Relaxed point defects in Te2PoSeZn4 (I-4)

Each is one defect in a periodic cell, named by the atoms that it adds and removes. Nearby atoms may have rearranged, and its site needn't be the most stable one. Unless it was free, the lattice is the bulk crystal's, which may come from another functional.

One Se vacancy (Po6Se5Te12Zn24, charge +2), relaxed in r2SCAN:
47
Lattice="3.0278 -9.0835 -6.0466 3.0278 9.0835 -6.0466 9.0835 -3.0278 6.0466" pbc="T T T"
Te 6.026 -2.981 -9.022
Zn 4.38 -4.576 -7.659
Zn 7.693 -1.426 -7.672
Zn 4.44 1.515 -7.699
Po 5.972 -0.038 -6.086
Po 6.016 -5.981 -6.018
Te 9.04 -2.969 -6.01
Po 12.103 -0.005 -6.046
Zn 7.945 1.181 -4.891
Zn 4.144 4.87 -4.886
Zn 4.563 -7.672 -4.458
Zn 7.583 -4.458 -4.413
Zn 13.582 -4.399 -4.429
Zn 4.592 -1.693 -4.434
Zn 10.658 -1.613 -4.418
Te 3.011 -6.056 -3.055
Te 2.964 -0.053 -3.098
Se 6.057 -9.047 -3.021
Te 9.122 -6.037 -3.009
Se 6.055 -3.072 -3.03
Se 12.111 -3.021 -3.017
Te 9.078 -0.051 -2.972
Se 12.121 3.002 -3.029
Zn 4.627 -4.552 -1.652
Zn 10.703 1.559 -1.663
Zn 10.744 -10.525 -1.571
Zn 7.513 -7.601 -1.614
Zn 10.723 -4.474 -1.576
Zn 1.388 -1.578 -1.598
Zn 7.42 -1.63 -1.586
Zn 4.184 1.132 -1.194
Zn 7.925 4.94 -1.152
Te 12.108 -6.054 -0.005
Te 6.11 -6.011 -0.041
Po 3.099 -3 -0.023
Po 9.076 -3.034 0.002
Te 12.04 -0.051 -0.045
Te 0.01 -0.013 -0.001
Te 6.085 -0.041 0.031
Po 9.137 2.967 0.04
Zn 10.549 -7.46 1.56
Zn 7.662 -4.673 1.612
Zn 10.485 -1.391 1.604
Zn 7.578 1.43 1.628
Zn 4.492 -1.383 1.663
Te 6.131 -2.984 2.99
Se 9.071 0.019 3.019

One Se vacancy (Po6Se5Te12Zn24, charge -2), loosely relaxed in r2SCAN:
47
Lattice="3.0278 -9.0835 -6.0466 3.0278 9.0835 -6.0466 9.0835 -3.0278 6.0466" pbc="T T T"
Se 9.076 -0.016 -9.068
Te 6.11 -3.027 -9.011
Te 6.042 3.037 -9.043
Zn 4.427 -4.529 -7.613
Zn 4.476 1.415 -7.557
Zn 7.667 -1.455 -7.505
Te 9.178 -3.201 -6.215
Po 6.005 -6.067 -6.049
Te 3.073 3.011 -5.991
Te 3.037 9.072 -6.041
Po 6.188 0.187 -5.848
Po 5.96 5.855 -5.839
Zn 7.527 -4.405 -4.535
Zn 10.604 -1.711 -4.543
Zn 4.602 -1.536 -4.491
Zn 4.57 -7.67 -4.416
Zn 13.616 -4.478 -4.428
Zn 7.569 2.265 -3.89
Zn 4.571 3.744 -3.778
Te 9.076 -6.06 -3.06
Se 6.042 -3.013 -3.052
Te 9.086 0.006 -3.093
Se 12.127 -3.039 -3.017
Te 2.941 -0.09 -2.984
Se 12.063 3.01 -2.997
Zn 7.614 4.069 -2.208
Zn 4.526 1.958 -2.086
Zn 10.757 -10.524 -1.625
Zn 7.456 -7.612 -1.61
Zn 10.679 -4.493 -1.616
Zn 7.414 -1.467 -1.638
Zn 4.631 -4.428 -1.539
Zn 1.427 -1.697 -1.482
Zn 10.678 1.474 -1.542
Te 5.935 0.181 -0.212
Po 9.051 -2.983 -0.065
Po 9.093 -9.091 -0.01
Te 6.068 -6.05 -0.011
Te 12.078 -6.023 0.018
Po 9.082 3.053 -0.024
Zn 4.482 -1.369 1.421
Zn 7.578 1.383 1.495
Zn 10.528 -7.456 1.623
Zn 7.624 -4.61 1.554
Zn 10.563 -1.453 1.572
Te 6.113 -2.913 2.94
Se 9.104 0.034 2.98

One Se vacancy (Po6Se5Te12Zn24, charge -1, atomic moments summing to 0.6 μB), relaxed in r2SCAN:
47
Lattice="3.0278 -9.0835 -6.0466 3.0278 9.0835 -6.0466 9.0835 -3.0278 6.0466" pbc="T T T"
Se 9.079 -0.008 -9.08
Te 6.111 -3.068 -9.038
Zn 4.392 -4.545 -7.642
Zn 7.679 -1.467 -7.554
Zn 4.487 1.421 -7.561
Te 9.166 -3.186 -6.201
Po 6.015 -6.039 -6.075
Te 9.065 3.038 -6.012
Po 6.196 0.151 -5.875
Te 3.11 3.007 -5.945
Po 5.961 5.875 -5.868
Zn 13.6 -4.473 -4.46
Zn 7.523 -4.396 -4.518
Zn 10.622 -1.69 -4.536
Zn 4.608 -1.543 -4.495
Zn 4.577 -7.68 -4.443
Zn 7.48 2.165 -3.957
Zn 4.696 3.827 -3.826
Te 9.09 0.042 -3.055
Te 3.038 -6.048 -3.005
Te 9.051 -6.048 -3.043
Se 6.047 -3.007 -3.045
Se 12.131 -3.038 -3.018
Te 2.992 -0.032 -3.001
Se 12.107 3.017 -3.013
Zn 7.472 4.104 -2.1
Zn 4.607 1.913 -1.97
Zn 10.705 -10.562 -1.624
Zn 7.436 -7.611 -1.59
Zn 10.671 -4.482 -1.615
Zn 7.421 -1.469 -1.629
Zn 4.643 -4.428 -1.543
Zn 1.449 -1.659 -1.506
Zn 10.75 1.497 -1.544
Te 5.941 0.166 -0.189
Po 9.047 -2.981 -0.052
Po 9.069 3.022 -0.054
Po 9.089 -9.083 -0.01
Te 12.089 -6.012 0.001
Te 0.005 -0.015 -0.008
Zn 4.465 -1.376 1.433
Zn 7.556 1.4 1.52
Zn 10.564 -7.461 1.605
Zn 7.632 -4.619 1.563
Zn 10.548 -1.441 1.575
Te 6.049 -2.983 2.939
Se 9.056 0.012 2.982

One Se vacancy (Po6Se5Te12Zn24, charge -3, atomic moments summing to 0.5 μB), loosely relaxed in r2SCAN:
47
Lattice="3.0278 -9.0835 -6.0466 3.0278 9.0835 -6.0466 9.0835 -3.0278 6.0466" pbc="T T T"
Te 6.087 -3.042 -9.137
Se 9.048 -0.018 -9.083
Te 5.984 3.062 -9.023
Zn 4.438 -4.465 -7.703
Zn 7.537 -1.493 -7.594
Zn 4.35 1.483 -7.531
Te 9.12 -3.083 -6.161
Po 5.886 -6.033 -5.996
Po 6.142 0.163 -5.975
Te 3.146 3.11 -5.907
Po 5.936 5.866 -5.867
Zn 7.5 -4.385 -4.56
Zn 10.54 -1.639 -4.497
Zn 4.574 -1.476 -4.53
Zn 4.495 -7.663 -4.38
Zn 13.571 -4.473 -4.403
Zn 7.634 2.143 -4.262
Te 9.081 -6.025 -3.111
Se 6.012 -2.968 -3.098
Te 9.057 0.061 -3.079
Se 12.088 -2.988 -3.043
Te 2.827 -0.121 -3.026
Zn 5.733 2.984 -3.033
Se 12.04 2.981 -3.023
Zn 7.525 4.315 -2.09
Zn 4.35 1.637 -1.752
Zn 7.486 -7.627 -1.69
Zn 7.372 -1.447 -1.665
Zn 10.775 -10.519 -1.628
Zn 4.589 -4.351 -1.57
Zn 10.658 -4.442 -1.645
Zn 1.41 -1.728 -1.498
Zn 10.714 1.416 -1.502
Te 6.164 -5.973 -0.14
Po 9.056 -2.917 -0.087
Te 5.917 0.089 -0.097
Po 9.074 3.083 -0.095
Po 9.076 -9.088 -0.035
Te 12.065 -5.989 -0.029
Te 12.099 6.037 0.005
Zn 7.672 -4.587 1.538
Zn 4.432 -1.426 1.456
Zn 10.59 -1.347 1.529
Zn 7.595 1.437 1.455
Zn 10.528 -7.444 1.577
Te 6.15 -2.919 2.938
Se 9.078 0.068 2.963

One Te vacancy (Po6Se6Te11Zn24, charge +2), relaxed in r2SCAN:
47
Lattice="3.0278 -9.0835 -6.0466 3.0278 9.0835 -6.0466 9.0835 -3.0278 6.0466" pbc="T T T"
Te 6.057 -3.077 -9.074
Se 9.124 -0.07 -9.034
Zn 4.399 -4.609 -7.665
Zn 7.662 -1.546 -7.665
Zn 4.048 1.066 -7.318
Po 6.104 0.008 -6.07
Po 6.005 6.045 -6.058
Po 6.048 -5.999 -6.019
Te 3.071 -3.015 -6.034
Te 9.077 -3.039 -6.042
Po 12.111 -0.054 -6.03
Zn 4.983 -8.068 -4.799
Zn 13.597 -4.506 -4.442
Zn 7.577 -4.438 -4.413
Zn 4.584 -1.553 -4.428
Zn 10.572 -1.621 -4.423
Zn 7.494 1.675 -4.43
Zn 4.6 4.375 -4.423
Se 12.051 -3.104 -3.071
Se 6.12 -2.95 -3.054
Te 9.075 0.041 -3.05
Te 9.082 -6.089 -3.025
Te 3.033 0.051 -3.025
Se 6.061 3.036 -2.988
Se 12.071 3.079 -2.992
Te 9.09 6.065 -3.005
Zn 10.741 -10.538 -1.623
Zn 7.498 -7.628 -1.605
Zn 10.66 -4.541 -1.589
Zn 1.431 -1.506 -1.635
Zn 7.501 -1.483 -1.58
Zn 4.646 1.581 -1.566
Zn 10.657 1.563 -1.61
Zn 7.479 4.515 -1.579
Zn 5.04 -4.095 -1.26
Te 6.073 -6.081 -0.006
Po 9.08 -3.017 -0.003
Te 6.04 0.002 0.005
Te 12.105 0.025 -0.026
Po 9.074 3.023 0
Te 12.086 6.032 0.007
Zn 10.157 -7.074 1.235
Zn 7.584 -4.603 1.606
Zn 4.529 -1.453 1.583
Zn 10.542 -1.386 1.583
Zn 7.607 1.399 1.573
Se 9.075 0.002 3.007

One Te vacancy (Po6Se6Te11Zn24, charge -2), relaxed in r2SCAN:
47
Lattice="3.0278 -9.0835 -6.0466 3.0278 9.0835 -6.0466 9.0835 -3.0278 6.0466" pbc="T T T"
Zn 6.91 0.764 -10.46
Te 6.091 -3.081 -8.979
Se 9.068 -0.061 -9.044
Zn 4.479 -4.689 -7.588
Zn 7.759 -1.556 -7.591
Zn 4.417 1.533 -7.622
Po 6.069 -0.011 -6.061
Te 3.058 3.105 -6.034
Po 5.824 -6.334 -5.916
Te 9.059 -3.135 -5.938
Zn 4.575 -1.629 -4.473
Zn 7.525 1.625 -4.455
Zn 4.669 4.553 -4.462
Zn 7.397 -4.623 -4.449
Zn 14.195 -3.94 -4.363
Zn 10.697 -1.623 -4.45
Te 3.054 0.024 -3.059
Te 9.101 -6.106 -3.002
Te 2.993 -6.034 -3.039
Se 6.035 -3.044 -3.016
Se 12.138 -3.013 -2.977
Te 9.125 0.038 -3.027
Se 6.081 3.06 -3.008
Zn 7.542 -7.779 -1.572
Zn 10.707 -4.484 -1.59
Zn 4.502 -4.412 -1.568
Zn 7.471 -1.529 -1.611
Zn 4.591 1.624 -1.577
Zn 10.709 1.663 -1.58
Zn 7.542 4.497 -1.552
Po 9.293 -9.338 -0.108
Te 6.026 -6.086 -0.089
Po 2.798 -2.762 -0.133
Te 12.099 -6.09 -0.01
Po 9.077 -3.007 0.001
Te 6.114 0.081 -0.015
Po 9.337 3.289 0.111
Zn 7.534 -4.684 1.545
Zn 4.455 -1.387 1.525
Zn 10.468 -7.511 1.557
Zn 10.604 -1.35 1.576
Zn 7.768 1.51 1.552
Te 6.01 -3.027 2.944
Se 9.052 -6.019 2.958
Se 9.104 -0.018 3.007
Zn 9.904 -3.915 4.385
Zn 8.212 -2.115 4.372

One Po vacancy (Po5Se6Te12Zn24, charge +2), relaxed in r2SCAN:
47
Lattice="3.0278 -9.0835 -6.0466 3.0278 9.0835 -6.0466 9.0835 -3.0278 6.0466" pbc="T T T"
Te 6.019 -3.024 -9.107
Zn 7.942 -1.742 -7.97
Zn 4.143 1.763 -7.992
Zn 4.459 -4.626 -7.632
Te 3.062 -2.995 -6.1
Te 9.063 2.973 -6.064
Po 6.063 -6.07 -6.05
Te 9.027 -2.987 -6.008
Te 3.054 2.984 -6.015
Zn 4.579 -7.708 -4.51
Zn 13.584 -4.401 -4.516
Zn 10.643 -1.566 -4.51
Zn 4.614 4.462 -4.492
Zn 7.496 -4.475 -4.448
Zn 4.292 -1.903 -4.128
Zn 7.81 1.909 -4.097
Se 6.079 -9.064 -3.057
Te 3.071 -6.061 -3.055
Se 12.07 -3.039 -3.073
Te 9.085 -6.043 -3.019
Se 6.066 -3.053 -2.981
Te 3.044 0.043 -3.008
Te 9.094 -0.03 -2.989
Se 6.032 3.075 -2.979
Te 9.082 6.046 -3.026
Zn 10.72 -10.56 -1.633
Zn 7.507 -7.634 -1.585
Zn 10.66 -4.461 -1.586
Zn 1.391 -1.562 -1.613
Zn 10.736 1.566 -1.56
Zn 4.626 -4.504 -1.539
Zn 7.445 -1.547 -1.543
Zn 4.685 1.551 -1.548
Zn 7.472 4.549 -1.541
Po 9.125 -9.08 -0.022
Po 3.027 -2.997 -0.01
Po 9.049 -3.047 0.014
Te 6.082 0.015 0.024
Po 9.083 3.031 0
Zn 10.57 -7.441 1.557
Zn 7.592 -4.678 1.601
Zn 4.542 -1.412 1.574
Zn 10.511 -1.439 1.581
Zn 7.63 1.425 1.613
Se 9.092 -6.077 3.009
Se 9.102 0.002 3.014
Te 9.086 -3.028 6.009

One Zn vacancy (Po6Se6Te12Zn23, charge -2), relaxed in r2SCAN:
47
Lattice="3.0278 -9.0835 -6.0466 3.0278 9.0835 -6.0466 9.0835 -3.0278 6.0466" pbc="T T T"
Te 6.044 -3.005 -9.059
Se 9.08 -0.009 -9.059
Te 6.051 3.027 -9.049
Zn 4.433 -4.581 -7.632
Zn 7.573 -1.397 -7.548
Zn 4.519 1.365 -7.544
Po 12.094 -0.008 -6.059
Po 6.056 6.028 -6.056
Po 6.041 -6.054 -6.025
Te 3.036 -3.021 -6.034
Te 9.09 -3.012 -6.042
Te 8.985 2.934 -5.992
Te 3.045 3.02 -6.042
Po 6.221 0.18 -5.875
Zn 4.671 -1.537 -4.557
Zn 13.567 -4.458 -4.478
Zn 7.525 -4.404 -4.454
Zn 4.573 -7.675 -4.421
Zn 10.624 -1.619 -4.363
Zn 4.594 4.406 -4.376
Te 9.064 0.036 -3.124
Se 6.057 3.009 -3.053
Te 9.096 -6.054 -3.037
Se 12.149 -3.051 -3.005
Se 6.059 -3.002 -3.03
Te 3.041 -0.006 -3.024
Se 12.101 3.013 -3.039
Zn 7.55 -1.507 -1.659
Zn 10.682 1.454 -1.654
Zn 10.685 -10.558 -1.609
Zn 7.418 -7.53 -1.56
Zn 4.753 -4.538 -1.567
Zn 10.701 -4.49 -1.584
Zn 1.423 -1.578 -1.608
Zn 4.667 1.634 -1.626
Zn 7.365 4.477 -1.639
Po 9.082 3.02 -0.056
Po 9.065 -3.034 0.004
Te 0.01 -0.003 -0.01
Te 6.055 -0.002 -0.033
Zn 7.552 -4.723 1.509
Zn 10.553 -7.488 1.59
Zn 4.487 -1.404 1.57
Zn 10.576 -1.425 1.58
Zn 7.615 1.411 1.554
Te 6.048 -3.043 2.999
Se 9.086 -0.003 3.011

One Zn vacancy (Po6Se6Te12Zn23, charge -1, atomic moments summing to 0.7 μB), relaxed in r2SCAN:
47
Lattice="3.0278 -9.0835 -6.0466 3.0278 9.0835 -6.0466 9.0835 -3.0278 6.0466" pbc="T T T"
Te 6.042 -3.003 -9.055
Se 9.077 -0.005 -9.051
Te 6.055 3.02 -9.046
Zn 4.432 -4.581 -7.639
Zn 7.569 -1.39 -7.562
Zn 4.527 1.371 -7.562
Po 6.062 6.025 -6.051
Po 6.04 -6.051 -6.023
Te 3.035 -3.022 -6.031
Te 9.08 -3.013 -6.042
Te 8.984 2.921 -5.963
Te 3.045 3.011 -6.045
Po 6.227 0.178 -5.846
Zn 13.567 -4.454 -4.476
Zn 7.524 -4.408 -4.452
Zn 4.661 -1.544 -4.549
Zn 4.579 -7.68 -4.428
Zn 10.653 -1.623 -4.414
Zn 4.589 4.417 -4.388
Te 9.087 0.007 -3.106
Te 9.094 -6.058 -3.037
Se 6.054 -3.014 -3.021
Se 12.144 -3.044 -3.002
Te 3.04 -0.007 -3.02
Se 6.045 3.014 -3.045
Te 9.073 6.036 -3.039
Zn 7.515 -1.5 -1.658
Zn 10.689 1.484 -1.658
Zn 10.698 -10.567 -1.626
Zn 7.414 -7.523 -1.566
Zn 4.748 -4.55 -1.571
Zn 10.7 -4.496 -1.598
Zn 1.422 -1.574 -1.611
Zn 4.662 1.632 -1.625
Zn 7.367 4.477 -1.641
Po 9.084 -9.086 -0.023
Po 9.074 -3.022 -0.008
Te 0.007 -0.007 -0.005
Te 6.043 -0.003 -0.021
Po 9.082 3.02 -0.046
Zn 7.553 -4.707 1.505
Zn 10.555 -7.483 1.589
Zn 4.48 -1.407 1.581
Zn 10.575 -1.423 1.585
Zn 7.614 1.407 1.556
Se 9.078 -6.062 3.005
Se 9.089 -0.002 3.009

One interstitial Se atom (Po6Se7Te12Zn24, charge -2), loosely relaxed in r2SCAN:
49
Lattice="3.0278 -9.0835 -6.0466 3.0278 9.0835 -6.0466 9.0835 -3.0278 6.0466" pbc="T T T"
Te 6.369 -3.021 -9.035
Te 6.107 3.022 -9.016
Zn 4.331 -4.526 -7.722
Zn 7.828 -1.484 -7.593
Zn 4.453 1.561 -7.557
Po 5.938 -6.003 -6.089
Te 9.168 -3.074 -6.015
Te 15.069 -3.12 -5.962
Po 6.046 -0.053 -6.045
Te 9.029 3.016 -5.975
Te 3.109 -2.99 -5.73
Zn 4.552 -7.69 -4.473
Zn 7.402 -4.371 -4.508
Zn 10.727 -1.565 -4.508
Zn 4.628 4.447 -4.512
Zn 13.484 -4.604 -4.364
Zn 7.472 1.561 -4.44
Zn 4.618 -1.555 -4.256
Se 12.079 -6.124 -3.064
Te 8.735 -6.031 -3.068
Te 9.085 -0.046 -3.095
Se 5.984 2.977 -3.089
Se 6.05 -9.08 -3.044
Se 12.158 -2.792 -2.995
Se 6.119 -2.96 -2.943
Te 3.036 0.048 -2.933
Zn 7.395 4.513 -1.786
Zn 10.805 -4.619 -1.683
Zn 10.691 1.528 -1.717
Zn 10.678 -10.691 -1.574
Zn 7.345 -7.586 -1.593
Zn 4.711 -4.477 -1.605
Zn 1.376 -1.533 -1.574
Zn 7.551 -1.529 -1.517
Zn 4.619 1.628 -1.528
Po 9.037 3.043 -0.363
Po 9.121 -9.011 -0.071
Po 9.152 -3.13 -0.07
Po 3.065 -3.004 -0.059
Te 12.053 0.046 0.027
Te 6.102 0.072 -0.003
Zn 4.51 -1.334 1.523
Zn 7.618 -4.631 1.569
Zn 10.55 -1.529 1.564
Zn 7.664 1.507 1.635
Zn 10.586 -7.48 1.662
Te 6.006 -3 2.931
Se 9.092 -6.04 3.005
Se 9.043 -0.316 2.993

One interstitial Se atom (Po6Se7Te12Zn24, charge -1, atomic moments summing to 0.6 μB), loosely relaxed in r2SCAN:
49
Lattice="3.0278 -9.0835 -6.0466 3.0278 9.0835 -6.0466 9.0835 -3.0278 6.0466" pbc="T T T"
Te 6.028 -0.065 -12.026
Te 6.378 -3.019 -9.01
Zn 4.368 -4.584 -7.799
Zn 7.837 -1.465 -7.574
Zn 4.473 1.587 -7.566
Po 5.951 -6.014 -6.115
Po 6.073 -0.015 -6.056
Te 9.15 -3.041 -5.957
Te 9.017 3.034 -5.99
Te 3.015 3.057 -5.969
Te 3.036 -3.006 -5.908
Zn 4.572 -7.671 -4.473
Zn 7.383 -4.378 -4.514
Zn 10.714 -1.528 -4.465
Zn 4.676 4.443 -4.467
Zn 4.595 -1.571 -4.402
Zn 7.488 1.59 -4.426
Zn 13.613 -4.482 -4.295
Se 12.092 -6.104 -3.165
Te 8.73 -6.041 -3.066
Te 9.031 6.036 -3.068
Se 6.05 -9.08 -3.044
Te 3.073 -6.033 -3.008
Se 6.068 -2.954 -3.002
Se 12.164 -2.783 -2.982
Te 3.04 0 -2.981
Te 9.092 0.005 -3.042
Se 6.027 2.983 -3.021
Zn 10.716 -4.571 -1.765
Zn 10.773 1.495 -1.655
Zn 7.377 4.532 -1.66
Zn 10.663 -10.699 -1.563
Zn 7.324 -7.589 -1.578
Zn 4.697 -4.464 -1.621
Zn 1.396 -1.549 -1.576
Zn 7.509 -1.531 -1.556
Zn 4.612 1.584 -1.549
Po 9.105 3.049 -0.244
Po 9.09 -9.03 -0.079
Po 9.108 -3.113 -0.08
Po 3.064 -3.015 -0.044
Te 6.078 0.038 0.005
Zn 10.556 -7.494 1.607
Zn 7.61 -4.648 1.574
Zn 10.547 -1.545 1.559
Zn 4.503 -1.378 1.561
Zn 7.583 1.419 1.688
Se 9.098 -6.05 3.008
Se 9.034 -0.318 2.999

One interstitial Te atom (Po6Se6Te13Zn24, charge -2), relaxed in r2SCAN:
49
Lattice="3.0278 -9.0835 -6.0466 3.0278 9.0835 -6.0466 9.0835 -3.0278 6.0466" pbc="T T T"
Te 5.533 -1.578 -8.626
Zn 4.78 0.903 -8.164
Zn 4.154 -4.829 -7.617
Zn 7.804 -1.187 -7.56
Te 3.45 2.582 -6.597
Te 8.95 -3.056 -6.185
Po 6.052 -6.096 -6.092
Po 5.977 6.051 -6.069
Po 11.974 0.06 -5.963
Po 6.314 0.194 -5.75
Zn 13.341 -4.294 -4.756
Zn 4.781 3.995 -4.772
Zn 10.289 -1.524 -4.557
Zn 4.642 -7.746 -4.549
Zn 7.449 -4.421 -4.493
Zn 4.716 -1.565 -4.52
Zn 7.761 1.737 -4.222
Te 2.463 4.397 -3.766
Se 11.73 -3 -3.366
Te 3.153 -6.066 -3.171
Se 6.185 -9.006 -3.058
Te 9.059 -5.965 -3.074
Te 3.055 -0.021 -3.107
Se 6.063 -3.029 -3.004
Se 6.136 3.012 -2.989
Te 8.99 5.964 -3.048
Te 9.105 0.025 -2.862
Zn 10.666 -4.395 -1.656
Zn 1.388 -1.514 -1.682
Zn 4.63 1.546 -1.679
Zn 7.519 -7.502 -1.615
Zn 4.616 -4.494 -1.605
Zn 10.977 1.38 -1.559
Zn 10.385 -10.589 -1.537
Zn 7.469 -1.598 -1.519
Zn 7.487 4.435 -1.525
Te 12.135 -5.992 -0.07
Po 9.114 2.857 -0.075
Te 6.104 -5.974 0.014
Te 5.992 -0.01 -0.028
Po 9.216 -2.878 0.091
Zn 10.626 -7.42 1.541
Zn 7.702 -4.562 1.557
Zn 4.484 -1.454 1.569
Zn 10.904 -1.064 1.578
Zn 7.517 1.394 1.623
Se 9.106 -6.062 2.982
Se 8.662 -0.144 3.089
Te 9.045 -2.968 5.89

One interstitial Te atom (Po6Se6Te13Zn24, charge -1, atomic moments summing to 0.6 μB), loosely relaxed in r2SCAN:
49
Lattice="3.0278 -9.0835 -6.0466 3.0278 9.0835 -6.0466 9.0835 -3.0278 6.0466" pbc="T T T"
Te 5.621 -1.768 -8.585
Zn 4.68 0.982 -7.994
Zn 4.184 -4.859 -7.587
Zn 7.887 -1.213 -7.563
Te 3.294 2.68 -6.472
Po 6.064 -6.078 -6.074
Te 9.024 -3.043 -6.135
Po 6.005 6.054 -6.093
Po 12.038 0.036 -6.032
Po 6.255 0.165 -5.819
Zn 4.81 4.043 -4.753
Zn 13.392 -4.267 -4.694
Zn 4.625 -7.711 -4.529
Zn 7.473 -4.402 -4.49
Zn 4.634 -1.578 -4.517
Zn 10.414 -1.506 -4.531
Zn 7.725 1.772 -4.311
Te 2.54 4.579 -3.718
Se 11.828 -2.979 -3.253
Se 6.181 -9.012 -3.089
Te 3.087 -6.109 -3.117
Te 9.082 -5.987 -3.089
Te 3.013 0.025 -3.112
Te 8.998 5.963 -3.079
Se 6.041 -3.02 -3.037
Se 6.116 2.992 -2.993
Te 9.072 0.034 -2.947
Zn 1.396 -1.533 -1.689
Zn 4.617 1.528 -1.658
Zn 10.465 -10.651 -1.582
Zn 7.532 -7.533 -1.642
Zn 4.621 -4.501 -1.631
Zn 10.662 -4.443 -1.625
Zn 7.467 -1.599 -1.567
Zn 10.875 1.446 -1.595
Zn 7.474 4.449 -1.564
Po 9.101 2.933 -0.079
Te 12.099 -6.053 -0.038
Te 6.115 -5.993 -0.041
Po 9.173 -2.914 0.049
Te 6.018 -0.016 -0.046
Zn 7.68 -4.585 1.533
Zn 4.504 -1.446 1.541
Zn 10.582 -7.459 1.57
Zn 10.724 -1.069 1.615
Zn 7.549 1.4 1.575
Se 9.087 -6.059 2.974
Se 8.744 -0.164 3.034
Te 9.077 -2.998 5.924

One interstitial Po atom (Po7Se6Te12Zn24, charge -2), loosely relaxed in r2SCAN:
49
Lattice="3.0278 -9.0835 -6.0466 3.0278 9.0835 -6.0466 9.0835 -3.0278 6.0466" pbc="T T T"
Te 6.065 -0.282 -11.802
Te 6.781 -2.995 -8.702
Zn 8.153 -1.222 -7.56
Zn 3.959 -5.092 -7.478
Zn 4.455 1.562 -7.537
Po 6.05 -6.027 -6.075
Po 6.117 -0.041 -6.106
Po 12.174 -0.049 -6.014
Te 9.232 -2.979 -5.944
Zn 4.554 4.552 -4.571
Zn 4.582 -7.644 -4.499
Zn 7.493 -4.317 -4.492
Zn 4.596 -1.636 -4.493
Zn 7.551 1.541 -4.493
Zn 10.798 -1.663 -4.343
Zn 13.911 -4.687 -3.895
Se 5.899 2.905 -3.277
Se 6.246 -8.854 -3.076
Te 9.058 -5.894 -3.082
Te 3.006 -0.078 -3.081
Te 9.117 -0.044 -3.059
Te 3.052 -6.037 -3.007
Se 6.052 -2.985 -3.027
Se 12.055 3.034 -3.028
Se 12.251 -3.029 -2.902
Zn 7.043 4.623 -2.033
Zn 4.548 1.555 -1.716
Zn 7.655 -7.53 -1.573
Zn 4.698 -4.505 -1.613
Zn 10.756 -4.496 -1.602
Zn 1.373 -1.581 -1.592
Zn 7.494 -1.52 -1.609
Zn 10.524 1.635 -1.568
Zn 10.417 -11.197 -1.307
Po 8.951 3.547 -0.62
Po 3.111 -2.968 -0.083
Te 6.128 0.184 -0.144
Te 6.09 -6.089 -0.014
Te 12.077 -6.109 0.041
Po 9.064 -3.04 -0.029
Te 12.013 0.041 -0.002
Zn 7.499 2.043 1.091
Zn 4.552 -1.153 1.422
Zn 7.555 -4.609 1.594
Zn 10.533 -7.435 1.657
Zn 10.467 -1.447 1.678
Po 9.857 1.976 2.22
Te 5.813 -2.962 2.8
Se 8.894 -0.868 3.419

One interstitial Po atom (Po7Se6Te12Zn24, charge -1, atomic moments summing to 0.6 μB), loosely relaxed in r2SCAN:
49
Lattice="3.0278 -9.0835 -6.0466 3.0278 9.0835 -6.0466 9.0835 -3.0278 6.0466" pbc="T T T"
Te 5.963 -0.279 -11.855
Te 6.439 -2.983 -8.834
Zn 4.47 1.509 -7.652
Zn 7.933 -1.293 -7.6
Zn 4.568 -4.551 -7.442
Po 6.092 0.008 -6.091
Te 3.049 -2.991 -5.998
Te 9.156 -2.971 -6.016
Po 6.166 -6.062 -5.939
Zn 4.522 -7.709 -4.523
Zn 4.668 -1.632 -4.455
Zn 7.524 1.607 -4.487
Zn 4.533 4.489 -4.541
Zn 7.53 -4.311 -4.434
Zn 10.744 -1.637 -4.427
Zn 13.546 -4.843 -4.186
Se 5.96 3.007 -3.176
Se 6.155 -8.948 -3.071
Te 3.057 -6.038 -3.052
Te 3.089 -0.113 -3.096
Te 9.102 -0.012 -3.078
Te 9.019 -5.865 -2.987
Se 12.181 -3.057 -3.002
Se 6.077 -2.991 -2.996
Zn 7.201 4.704 -1.944
Zn 4.542 1.586 -1.729
Zn 7.527 -7.545 -1.592
Zn 4.67 -4.494 -1.609
Zn 10.758 -4.448 -1.568
Zn 1.379 -1.519 -1.587
Zn 7.508 -1.509 -1.605
Zn 10.616 1.597 -1.611
Zn 10.542 -10.884 -1.408
Po 8.962 3.396 -0.455
Te 6.014 0.095 -0.164
Po 3.05 -3.001 -0.053
Te 12.082 -0.004 -0.063
Po 9.12 -9.062 -0.005
Te 6.066 -6.05 0
Po 9.074 -2.999 -0.001
Zn 7.189 1.975 1.116
Zn 4.485 -1.255 1.458
Zn 10.575 -7.427 1.604
Zn 7.607 -4.625 1.582
Zn 10.558 -1.46 1.626
Po 9.505 1.518 2.217
Te 5.972 -2.922 2.844
Se 9.07 -6.044 3.005
Se 9.564 -0.962 3.798
